Relaxed crystal structures

YFe2Co2 (I4/mmm), relaxed in r2SCAN:
{"group": "I4/mmm", "cell": {"a": 3.93, "c": 9.78}, "sites": [["Y", "2a", 0, 0, 0], ["Fe", "4d", 0, 0.5, 0.25], ["Co", "4e", 0, 0, 0.384]]}
